Relaxed crystal structures

HfCu4Cd (F-43m), relaxed in r2SCAN:
{"group": "F-43m", "cell": {"a": 6.96}, "sites": [["Hf", "4a", 0, 0, 0], ["Cu", "16e", 0.625, 0.625, 0.625], ["Cd", "4c", 0.25, 0.25, 0.25]]}

HfVB4 (P6/mmm), relaxed in r2SCAN:
{"group": "P6/mmm", "cell": {"a": 3.064, "c": 6.509}, "sites": [["Hf", "1a", 0, 0, 0], ["V", "1b", 0, 0, 0.5], ["B", "4h", "1/3", "2/3", 0.2694]]}

DyHfB4 (P6/mmm), relaxed in r2SCAN:
{"group": "P6/mmm", "cell": {"a": 3.196, "c": 7.388}, "sites": [["Dy", "1a", 0, 0, 0], ["Hf", "1b", 0, 0, 0.5], ["B", "4h", "1/3", "2/3", 0.2681]]}

HfCrB4 (Cmmm), relaxed in r2SCAN:
{"group": "Cmmm", "cell": {"a": 7.138, "b": 9.13, "c": 3.267}, "sites": [["Hf", "4i", 0, 0.1987, 0], ["Cr", "4g", 0.3275, 0, 0], ["B", "4h", 0.1202, 0, 0.5], ["B", "4j", 0, 0.4057, 0.5], ["B", "8q", 0.2248, 0.3409, 0.5]]}

HfCrB4 (P6/mmm), relaxed in r2SCAN:
{"group": "P6/mmm", "cell": {"a": 3.086, "c": 6.459}, "sites": [["Hf", "1a", 0, 0, 0], ["Cr", "1b", 0, 0, 0.5], ["B", "4h", "1/3", "2/3", 0.271]]}

HfCrB4 (Cmmm), relaxed in PBEsol:
{"group": "Cmmm", "cell": {"a": 7.106, "b": 9.092, "c": 3.235}, "sites": [["Hf", "4i", 0, 0.1992, 0], ["Cr", "4g", 0.3296, 0, 0], ["B", "4h", 0.1207, 0, 0.5], ["B", "4j", 0, 0.4059, 0.5], ["B", "8q", 0.2258, 0.3414, 0.5]]}
